Relaxed structures: P63/mmc C(0001) on R-3m CaUO4(01-12)

9 cells of C(0001) on 2 of CaUO4(01-12), with [2-1-10] along [20-2-1]; the film is strained by +4.7% and −1.5% in the plane and +0.4% along its normal. The learned potential PET-MAD placed the film on the substrate, for up to three pairs of terminations. DFT then relaxed up to 6 Å on each side of the interface, with the rest of the substrate held and the rest of the film rigid, and the same atoms of each slab alone.

The interface (C72Ca12O48U12), relaxed in r2SCAN+rVV10:
144
Lattice="3.8572 6.286 0 -3.8572 6.286 0 0 0 44.8" pbc="T T F"
O -1.921 8.904 6.883
O 1.937 8.904 6.883
O -0.004 5.2 6.992
O -0.004 11.486 6.992
U -0.007 3.437 7.772
Ca -1.929 6.608 7.761
Ca 1.928 6.608 7.761
U -0.007 9.723 7.772
O 0.003 1.591 8.459
O 0.003 7.877 8.459
O -1.934 4.394 8.633
O 1.924 4.394 8.633
O -0.002 3.753 10.054
O -0.002 10.039 10.054
O -1.93 6.514 10.173
O 1.927 6.514 10.173
Ca -0.002 1.531 10.895
U -1.932 4.672 10.878
U 1.925 4.672 10.878
Ca -0.002 7.817 10.895
O -1.93 9.119 11.594
O 1.927 9.119 11.594
O 0 5.576 11.734
O 0 11.862 11.734
O -1.929 4.998 13.143
O 1.929 4.998 13.143
O 0 1.436 13.302
O 0 7.722 13.302
U 0 5.879 14.001
Ca -1.929 9.022 14.001
Ca 1.929 9.022 14.001
U 0 12.165 14.001
O 0 4.035 14.699
O 0 10.321 14.699
O -1.929 6.759 14.858
O 1.929 6.759 14.858
O 0 6.182 16.267
O 0 12.468 16.267
O -1.929 8.905 16.426
O 1.929 8.905 16.426
Ca 0 3.919 17.125
U -1.929 7.062 17.125
U 1.929 7.062 17.125
Ca 0 10.205 17.125
O -1.929 5.219 17.823
O 1.929 5.219 17.823
O 0 1.657 17.982
O 0 7.942 17.982
O -1.928 7.365 19.404
O 1.93 7.364 19.403
O -0.003 3.804 19.549
O -0.003 10.091 19.549
Ca -1.927 5.111 20.248
Ca 1.93 5.111 20.248
U -0.003 1.966 20.259
U -0.002 8.252 20.259
O 0.003 0.121 20.97
O 0.004 6.406 20.97
O -1.934 9.155 21.113
O 1.923 9.155 21.113
O -0.011 2.256 22.506
O -0.011 8.541 22.506
O -1.906 5.028 22.692
O 1.952 5.027 22.692
U -1.937 3.183 23.379
U 1.92 3.179 23.374
Ca -3.841 6.295 23.389
Ca 0.015 6.295 23.389
O -1.933 7.693 24.138
O 1.924 7.698 24.146
O 0.059 3.985 24.261
O 0.061 10.272 24.264
C -0.523 1.433 27.302
C -0.522 2.84 27.3
C -1.809 3.526 27.291
C 0.763 3.527 27.305
C -1.808 4.935 27.285
C 0.763 4.933 27.301
C -3.093 5.624 27.293
C -0.521 5.622 27.288
C 2.05 5.62 27.305
C -3.093 7.032 27.298
C -0.523 7.03 27.298
C 2.05 7.028 27.304
C -1.808 7.72 27.305
C 0.764 7.716 27.304
C -1.807 9.127 27.306
C 0.763 9.123 27.299
C -0.521 9.813 27.305
C -0.521 11.219 27.306
C -0.521 1.348 30.689
C 0.765 2.035 30.691
C -1.807 3.443 30.688
C 0.765 3.442 30.693
C -0.521 4.13 30.69
C 2.051 4.131 30.691
C -3.092 5.539 30.693
C -0.52 5.538 30.691
C 2.051 5.538 30.687
C -1.806 6.226 30.692
C 0.766 6.226 30.689
C 3.336 6.227 30.688
C -1.807 7.633 30.692
C 0.765 7.633 30.69
C -0.521 8.321 30.692
C 2.05 8.322 30.689
C -0.521 9.728 30.691
C 0.764 10.418 30.69
C -0.527 1.418 34.042
C -0.527 2.824 34.043
C -1.812 3.514 34.042
C 0.759 3.514 34.042
C -1.812 4.919 34.043
C 0.759 4.919 34.043
C -3.098 5.609 34.042
C -0.527 5.609 34.042
C 2.045 5.609 34.042
C -3.098 7.014 34.043
C -0.527 7.014 34.043
C 2.045 7.014 34.043
C -1.812 7.704 34.042
C 0.759 7.704 34.042
C -1.812 9.11 34.043
C 0.759 9.11 34.043
C -0.527 9.8 34.042
C -0.527 11.205 34.043
C -0.544 1.249 37.606
C 0.741 1.938 37.606
C -1.83 3.344 37.606
C 0.741 3.344 37.606
C -0.545 4.034 37.606
C 2.027 4.034 37.606
C -3.116 5.439 37.606
C -0.544 5.439 37.606
C 2.027 5.439 37.606
C -1.83 6.129 37.606
C 0.741 6.129 37.606
C 3.313 6.129 37.606
C -1.83 7.535 37.606
C 0.741 7.535 37.606
C -0.545 8.224 37.606
C 2.027 8.224 37.606
C -0.544 9.63 37.606
C 0.741 10.32 37.606

The strained slab of P63/mmc C(0001) alone (C72), relaxed in r2SCAN+rVV10:
72
Lattice="3.8572 6.286 0 -3.8572 6.286 0 0 0 24" pbc="T T F"
C -0.507 1.519 6.919
C -0.505 2.927 6.914
C -1.791 3.614 6.914
C 0.781 3.614 6.918
C -1.792 5.021 6.919
C 0.782 5.021 6.914
C -3.076 5.712 6.919
C -0.505 5.709 6.919
C 2.067 5.711 6.912
C -3.078 7.119 6.916
C -0.506 7.116 6.914
C 2.064 7.119 6.922
C -1.792 7.805 6.912
C 0.778 7.807 6.917
C -1.79 9.212 6.92
C 0.779 9.213 6.915
C -0.506 9.902 6.921
C -0.505 11.308 6.915
C -0.493 1.41 10.326
C 0.794 2.097 10.328
C -1.78 3.503 10.335
C 0.793 3.506 10.326
C -0.495 4.193 10.331
C 2.079 4.196 10.322
C -3.064 5.599 10.326
C -0.495 5.598 10.326
C 2.08 5.602 10.331
C -1.779 6.288 10.323
C 0.791 6.287 10.329
C 3.366 6.29 10.329
C -1.777 7.694 10.331
C 0.79 7.696 10.328
C -0.494 8.386 10.33
C 2.078 8.383 10.325
C -0.495 9.79 10.324
C 0.79 10.478 10.328
C -0.473 1.539 13.744
C -0.473 2.944 13.745
C -1.759 3.634 13.744
C 0.812 3.634 13.744
C -1.759 5.039 13.745
C 0.813 5.039 13.745
C -3.045 5.729 13.744
C -0.473 5.729 13.744
C 2.098 5.729 13.744
C -3.045 7.135 13.745
C -0.473 7.135 13.745
C 2.098 7.135 13.745
C -1.759 7.825 13.744
C 0.812 7.825 13.744
C -1.759 9.23 13.745
C 0.813 9.23 13.745
C -0.473 9.92 13.744
C -0.473 11.325 13.745
C -0.491 1.369 17.308
C 0.794 2.059 17.308
C -1.777 3.464 17.308
C 0.795 3.464 17.308
C -0.491 4.154 17.308
C 2.08 4.154 17.308
C -3.062 5.56 17.308
C -0.491 5.56 17.308
C 2.08 5.56 17.308
C -1.777 6.25 17.308
C 0.794 6.25 17.308
C 3.366 6.25 17.308
C -1.777 7.655 17.308
C 0.795 7.655 17.308
C -0.491 8.345 17.308
C 2.08 8.345 17.308
C -0.491 9.75 17.308
C 0.794 10.44 17.308
